Relaxed structures: Fm-3m NaF(100) on I-42d SiO2(110)

5 cells of NaF(100) on 2 of SiO2(110), with [031] along [1-10]; the film is strained by +1.5% and −3.9% in the plane and +0.7% along its normal. The learned potential PET-MAD placed the film on the substrate, for up to three pairs of terminations. DFT then relaxed up to 6 Å on each side of the interface, with the rest of the substrate held and the rest of the film rigid, and the same atoms of each slab alone.

The interface (40 F, 40 Na, 44 O and 22 Si atoms), relaxed in r2SCAN+rVV10:
146
Lattice="4.7502 5.0174 0 -5.2997 5.0174 0 0 0 50.4" pbc="T T F"
O 0.726 2.079 6.598
O 0.452 7.096 6.598
Si 1.906 2.477 7.454
Si 1.631 7.495 7.454
O -2.53 3.944 7.733
O 2.495 3.944 7.733
O -2.566 6.505 8.42
O 2.459 6.505 8.42
Si -2.771 4.988 8.943
Si 2.254 4.988 8.943
O -4.275 4.742 9.475
O 0.75 4.742 9.475
O -1.76 4.736 10.171
O 3.265 4.736 10.171
Si -5.288 5.017 10.697
Si -0.263 5.017 10.697
O 0.188 1.528 11.184
O -0.087 6.546 11.184
O 0.05 4.034 11.936
O -0.225 9.051 11.936
Si -0.137 2.509 12.427
Si -0.412 7.526 12.427
O -1.65 2.238 12.917
O -1.925 7.256 12.917
O 0.863 2.238 13.663
O 0.588 7.256 13.663
Si -2.65 2.509 14.154
Si 2.375 2.509 14.154
O -2.462 4.034 14.645
O 2.563 4.034 14.645
O -2.6 6.543 15.39
O 2.425 6.543 15.39
Si -2.787 5.017 15.881
Si 2.238 5.017 15.881
O -4.3 4.747 16.372
O 0.725 4.747 16.372
O -1.787 4.747 17.118
O 3.238 4.747 17.118
Si 0 0 17.609
Si -0.275 5.017 17.609
O 0.188 1.525 18.099
O -0.087 6.543 18.099
O 0.05 4.034 18.845
O -0.225 9.051 18.845
Si -0.137 2.509 19.336
Si -0.412 7.526 19.336
O -1.656 2.212 19.796
O -1.924 7.299 19.854
O 0.837 2.19 20.56
O 0.612 7.282 20.578
Si -2.607 2.479 21.071
Si 2.329 2.503 21.064
O -2.293 3.983 21.587
O 2.37 4.019 21.596
O -2.668 6.496 22.257
O 2.5 6.508 22.303
Si -2.786 4.976 22.763
Si 2.278 5.009 22.869
O -4.278 4.576 23.143
O 0.803 4.994 23.561
O -0.518 7.313 23.949
O 3.329 4.542 23.983
O -1.773 4.931 24.057
Si -0.398 5.766 24.291
Si -0.481 8.941 24.304
O 0.016 9.187 25.752
F -0.155 5.621 25.887
Na -2.548 4.258 26.676
Na -1.103 7.635 27.376
F -0.823 2.502 27.512
F -2.934 6.313 27.546
Na 0.25 0.348 27.596
Na 1.2 3.167 27.62
F 2.942 4.416 27.743
Na 2.116 6.391 27.756
F 0.905 8.097 27.967
F 0.266 0.393 29.914
Na -0.876 2.408 29.937
F 1.099 3.371 29.897
Na -3.021 6.315 29.901
Na 3.092 4.326 30.008
F 1.963 6.303 30.018
F -1.103 7.361 29.985
F -1.923 4.374 30.104
Na -0.021 5.382 30.119
Na 0.87 8.39 30.067
Na 0.277 0.361 32.274
F -0.831 2.357 32.288
Na 1.122 3.346 32.28
Na -1.954 4.364 32.337
F 3.077 4.355 32.295
F 0.017 5.365 32.34
F -3.072 6.373 32.279
Na 1.975 6.368 32.317
Na -1.12 7.369 32.308
F 0.834 8.375 32.324
F 0.28 0.348 34.606
Na -0.835 2.355 34.606
F 1.12 3.358 34.606
F -1.95 4.362 34.606
Na 3.075 4.362 34.606
Na 0.005 5.365 34.606
Na -3.065 6.369 34.606
F 1.96 6.369 34.606
F -1.11 7.372 34.606
Na 0.845 8.376 34.606
Na 0.28 0.348 36.894
F -0.835 2.355 36.894
Na 1.12 3.358 36.894
Na -1.95 4.362 36.894
F 3.075 4.362 36.894
F 0.005 5.365 36.894
F -3.065 6.369 36.894
Na 1.96 6.369 36.894
Na -1.11 7.372 36.894
F 0.845 8.376 36.894
F 0.28 0.348 39.182
Na -0.835 2.355 39.182
F 1.12 3.358 39.182
F -1.95 4.362 39.182
Na 3.075 4.362 39.182
Na 0.005 5.365 39.182
Na -3.065 6.369 39.182
F 1.96 6.369 39.182
F -1.11 7.372 39.182
Na 0.845 8.376 39.182
Na 0.285 0.352 41.486
F -0.829 2.359 41.478
Na 1.125 3.362 41.486
Na -1.945 4.366 41.486
F 3.081 4.366 41.478
F 0.012 5.369 41.478
F -3.058 6.373 41.478
Na 1.965 6.373 41.486
Na -1.105 7.376 41.486
F 0.852 8.38 41.478
F 0.281 0.346 43.805
Na -0.835 2.353 43.768
F 1.121 3.357 43.805
F -1.949 4.36 43.805
Na 3.075 4.36 43.768
Na 0.005 5.364 43.768
Na -3.065 6.367 43.768
F 1.961 6.367 43.805
F -1.109 7.37 43.805
Na 0.845 8.374 43.768

The strained slab of Fm-3m NaF(100) alone (40 F and 40 Na atoms), relaxed in r2SCAN+rVV10:
80
Lattice="4.7502 5.0174 0 -5.2997 5.0174 0 0 0 30.24" pbc="T T F"
Na 0.277 0.349 7.089
F -0.838 2.356 7.073
Na 1.118 3.36 7.091
Na -1.953 4.363 7.089
F 3.073 4.363 7.074
F 0.002 5.366 7.074
F -3.067 6.37 7.074
Na 1.957 6.369 7.09
Na -1.112 7.374 7.091
F 0.843 8.377 7.074
F 0.277 0.35 9.384
Na -0.838 2.358 9.38
F 1.117 3.36 9.384
F -1.953 4.364 9.385
Na 3.072 4.364 9.381
Na 0.001 5.368 9.379
Na -3.068 6.37 9.381
F 1.958 6.371 9.384
F -1.113 7.374 9.385
Na 0.842 8.379 9.382
Na 0.277 0.348 11.684
F -0.837 2.355 11.683
Na 1.117 3.36 11.684
Na -1.952 4.361 11.683
F 3.072 4.362 11.684
F 0.003 5.366 11.683
F -3.068 6.369 11.683
Na 1.958 6.37 11.684
Na -1.113 7.373 11.685
F 0.843 8.376 11.684
F 0.278 0.349 13.983
Na -0.837 2.356 13.983
F 1.118 3.359 13.983
F -1.952 4.363 13.983
Na 3.073 4.363 13.983
Na 0.003 5.366 13.983
Na -3.067 6.37 13.983
F 1.958 6.37 13.983
F -1.112 7.373 13.983
Na 0.843 8.377 13.983
Na 0.278 0.349 16.271
F -0.837 2.356 16.271
Na 1.118 3.359 16.271
Na -1.952 4.363 16.271
F 3.073 4.363 16.271
F 0.003 5.366 16.271
F -3.067 6.37 16.271
Na 1.958 6.37 16.271
Na -1.112 7.373 16.271
F 0.843 8.377 16.271
F 0.278 0.349 18.559
Na -0.837 2.356 18.559
F 1.118 3.359 18.559
F -1.952 4.363 18.559
Na 3.073 4.363 18.559
Na 0.003 5.366 18.559
Na -3.067 6.37 18.559
F 1.958 6.37 18.559
F -1.112 7.373 18.559
Na 0.843 8.377 18.559
Na 0.283 0.353 20.863
F -0.831 2.36 20.855
Na 1.123 3.363 20.863
Na -1.947 4.367 20.863
F 3.079 4.367 20.855
F 0.009 5.37 20.855
F -3.061 6.374 20.855
Na 1.963 6.374 20.863
Na -1.107 7.377 20.863
F 0.849 8.381 20.855
Na -0.837 2.354 23.145
Na 3.073 4.361 23.145
Na 0.003 5.365 23.145
Na -3.067 6.368 23.145
Na 0.843 8.375 23.145
F 0.279 0.347 23.182
F 1.119 3.358 23.182
F -1.951 4.361 23.182
F 1.959 6.368 23.182
F -1.111 7.371 23.182
